Relaxed point defects in Sr2TiGeO6 (Fm-3m)

Each is one defect in a periodic cell, named by the atoms that it adds and removes. Nearby atoms may have rearranged, and its site needn't be the most stable one. Unless it was free, the lattice is the bulk crystal's, which may come from another functional.

Na in place of one Sr atom (Ge8NaO48Sr15Ti8, charge -1), loosely relaxed in r2SCAN:
80
Lattice="-7.7046 0 7.7046 0 7.7046 7.7046 -7.7046 7.7046 0" pbc="T T T"
Sr -1.899 1.915 1.923
O -3.845 3.844 1.948
Sr -5.772 5.787 1.921
O -7.701 7.677 1.951
O -3.849 1.95 3.848
O -1.949 3.844 3.84
O -3.846 5.748 3.845
O -9.595 7.703 3.847
Ge -7.689 7.71 3.84
Ti -7.701 3.85 3.852
O -5.747 3.848 3.852
Ge -3.844 3.852 3.853
O -7.703 5.804 3.853
O -5.801 7.682 3.866
O -7.707 9.599 3.853
O -7.709 7.709 5.745
Sr -5.773 1.915 5.797
O -7.696 3.842 5.804
O -3.851 3.849 5.75
Sr -9.622 5.768 5.775
Sr -5.762 5.778 5.772
Sr -1.916 5.769 5.776
O -11.538 7.697 5.799
O -3.838 7.696 5.801
Sr -9.623 9.644 5.775
Sr -5.773 9.62 5.756
O -7.695 11.544 5.799
O -7.71 1.951 7.687
Ti -11.549 3.85 7.698
O -9.596 3.844 7.703
Ge -7.689 3.839 7.71
O -5.802 3.868 7.679
O -7.702 5.747 7.694
O -11.546 5.803 7.699
O -3.846 5.799 7.705
Ti -15.376 7.731 7.73
O -13.446 7.679 7.679
Ge -11.56 7.709 7.709
O -9.653 7.703 7.699
Ti -7.701 7.698 7.7
O -5.744 7.698 7.7
Ge -3.84 7.695 7.696
O -1.944 7.704 7.703
O -11.54 9.596 7.683
O -3.849 9.599 7.696
O -7.694 9.655 7.709
Ti -11.579 11.526 7.726
O -9.6 11.547 7.71
Ge -7.705 11.558 7.696
O -5.8 11.552 7.697
O -7.698 13.451 7.699
O -7.716 3.867 9.595
Sr -5.772 5.744 9.628
Sr -9.624 5.777 9.64
O -11.547 7.688 9.596
O -3.856 7.706 9.597
Na -13.471 9.64 9.643
Sr -9.65 9.621 9.627
Sr -5.77 9.632 9.627
O -7.699 11.556 9.6
Sr -9.627 13.485 9.611
O -7.687 7.699 9.654
O -11.535 11.562 9.657
Ti -11.577 7.727 11.524
O -9.599 7.702 11.547
O -7.695 9.6 11.546
Ti -15.374 11.526 11.525
Ge -11.561 11.542 11.542
O -9.655 11.553 11.547
O -7.7 5.803 11.552
Ge -7.704 7.696 11.559
O -5.798 7.701 11.551
O -11.541 9.656 11.573
O -13.449 11.57 11.573
O -11.546 13.451 11.55
Ti -11.551 15.402 11.554
O -11.554 11.559 13.448
O -7.706 7.706 13.451
Sr -9.625 9.616 13.476
Sr -13.494 13.484 13.48

Na in place of one Sr atom (Ge8NaO48Sr15Ti8, charge +1), loosely relaxed in r2SCAN:
80
Lattice="-7.7046 0 7.7046 0 7.7046 7.7046 -7.7046 7.7046 0" pbc="T T T"
O -3.897 3.838 1.941
Sr -1.968 1.931 1.987
Sr -5.775 5.771 1.969
O -7.86 7.521 1.961
Ge -3.859 3.867 3.844
O -1.956 3.873 3.779
O -3.872 5.762 3.805
Ge -7.718 7.697 3.842
O -5.825 7.692 3.783
O -7.744 9.592 3.786
Ti -7.691 11.512 3.829
O -3.84 1.962 3.856
O -5.764 3.852 3.885
O -9.626 7.688 3.933
O -7.715 5.774 4.008
Sr -5.741 1.945 5.692
O -3.825 3.895 5.734
Sr -1.984 5.738 5.711
O -7.657 7.802 5.746
Sr -5.788 9.629 5.742
Sr -9.671 5.798 5.762
Sr -5.746 5.821 5.755
O -11.625 7.677 5.816
O -3.891 7.695 5.801
Sr -9.642 9.655 5.764
O -7.744 11.494 5.78
O -7.725 3.59 5.909
O -5.816 3.977 7.638
O -7.798 5.816 7.611
O -9.639 7.763 7.635
O -11.564 9.616 7.631
O -7.789 13.422 7.61
O -9.573 3.722 7.744
Ge -7.699 4.035 7.693
O -3.747 5.841 7.721
O -11.582 5.852 7.737
Ge -11.481 7.747 7.708
O -5.761 7.651 7.747
Ge -3.881 7.718 7.694
Ti -7.694 7.761 7.694
O -1.947 7.928 7.663
O -3.959 9.624 7.675
Ti -11.594 11.524 7.721
O -9.602 11.512 7.745
Ge -7.727 11.533 7.691
Ti -3.889 11.545 7.7
O -5.834 11.625 7.66
Ti -7.85 15.248 7.724
O -13.474 7.667 7.779
O -7.654 9.674 7.771
O -14.204 8.969 7.946
O -7.669 3.772 9.511
Sr -9.647 5.81 9.649
Sr -5.771 5.772 9.644
O -11.489 7.75 9.587
O -7.742 7.664 9.644
O -3.822 7.743 9.598
Sr -9.656 9.628 9.628
Sr -5.786 9.631 9.637
O -7.688 11.644 9.615
O -11.584 11.544 9.654
Sr -9.699 13.432 9.667
Na -13.398 9.775 9.884
Ti -11.601 7.738 11.509
O -5.823 7.717 11.52
O -7.725 9.605 11.484
Ti -7.71 11.548 11.534
Ge -11.58 11.555 11.548
O -9.668 11.564 11.541
O -11.583 13.457 11.523
O -7.705 5.793 11.556
O -9.614 7.698 11.593
Ge -7.726 7.701 11.551
Ti -3.863 7.703 11.557
O -11.557 9.671 11.598
O -13.468 11.565 11.598
Sr -9.703 9.644 13.409
Sr -13.498 13.471 13.427
O -7.697 7.772 13.484
O -11.544 11.61 13.457
